Relaxed structures: InBSF4

In InBSF4, every In atom was replaced by Al, Sc or Ga. Each began in the structure of InBSF4, and the atoms and the lattice relaxed within its symmetry.

AlBSF4 (F-43m), unstable to distortion according to a learned potential, relaxed in PBEsol (VASP):
{"group": "F-43m", "cell": {"a": 6.857}, "sites": [["Al", "4c", 0.25, 0.25, 0.25], ["B", "4d", 0.25, 0.25, 0.75], ["F", "16e", 0.1317, 0.1317, 0.8683], ["S", "4b", 0, 0, 0.5]]}

GaBSF4 (F-43m), held on the lattice of InBSF4, relaxed in PBEsol (VASP):
{"group": "F-43m", "cell": {"a": 7.032}, "sites": [["B", "4d", 0.25, 0.25, 0.75], ["F", "16e", 0.1345, 0.1345, 0.8655], ["Ga", "4c", 0.25, 0.25, 0.25], ["S", "4b", 0, 0, 0.5]]}
